Relaxed crystal structures

LuAgAl (Pnma), relaxed in r2SCAN:
{"group": "Pnma", "cell": {"a": 6.973, "b": 4.506, "c": 7.75}, "sites": [["Lu", "4c", -0.0051, 0.25, 0.2123], ["Al", "4c", 0.3016, 0.25, 0.9152], ["Ag", "4c", 0.2088, 0.25, 0.5852]]}

LuThAu (Pnma), relaxed in r2SCAN:
{"group": "Pnma", "cell": {"a": 8.187, "b": 4.624, "c": 8.384}, "sites": [["Th", "4c", -0.0373, 0.25, 0.1512], ["Lu", "4c", 0.3589, 0.25, 0.9293], ["Au", "4c", 0.211, 0.25, 0.6218]]}

LuYAu (Pnma), relaxed in r2SCAN:
{"group": "Pnma", "cell": {"a": 7.135, "b": 4.876, "c": 8.722}, "sites": [["Y", "4c", -0.0166, 0.25, 0.1759], ["Lu", "4c", 0.3555, 0.25, 0.9212], ["Au", "4c", 0.2496, 0.25, 0.6002]]}

LuThPd (Pnma), relaxed in r2SCAN:
{"group": "Pnma", "cell": {"a": 7.003, "b": 4.889, "c": 8.958}, "sites": [["Th", "4c", -0.0171, 0.25, 0.1703], ["Lu", "4c", 0.3629, 0.25, 0.9194], ["Pd", "4c", 0.2613, 0.25, 0.598]]}

LuThRh (Pnma), relaxed in r2SCAN:
{"group": "Pnma", "cell": {"a": 7.084, "b": 4.85, "c": 8.638}, "sites": [["Th", "4c", -0.0194, 0.25, 0.1704], ["Lu", "4c", 0.3652, 0.25, 0.919], ["Rh", "4c", 0.2672, 0.25, 0.5791]]}

LuThIr (Pnma), relaxed in r2SCAN:
{"group": "Pnma", "cell": {"a": 7.172, "b": 4.642, "c": 8.868}, "sites": [["Th", "4c", -0.0114, 0.25, 0.1706], ["Lu", "4c", 0.3636, 0.25, 0.924], ["Ir", "4c", 0.2632, 0.25, 0.588]]}

LuThIr (Pnma), relaxed in r2SCAN:
{"group": "Pnma", "cell": {"a": 7.312, "b": 4.721, "c": 8.748}, "sites": [["Lu", "4c", -0.0027, 0.25, 0.159], ["Th", "4c", 0.3469, 0.25, 0.9091], ["Ir", "4c", 0.2551, 0.25, 0.5877]]}

LuScAu (Pnma), relaxed in r2SCAN:
{"group": "Pnma", "cell": {"a": 6.84, "b": 4.721, "c": 8.423}, "sites": [["Lu", "4c", -0.0189, 0.25, 0.1804], ["Sc", "4c", 0.3539, 0.25, 0.9236], ["Au", "4c", 0.2487, 0.25, 0.6024]]}

LuThRu (Pnma), relaxed in r2SCAN:
{"group": "Pnma", "cell": {"a": 7.178, "b": 4.927, "c": 8.351}, "sites": [["Th", "4c", -0.0291, 0.25, 0.1671], ["Lu", "4c", 0.3684, 0.25, 0.9129], ["Ru", "4c", 0.2664, 0.25, 0.5682]]}
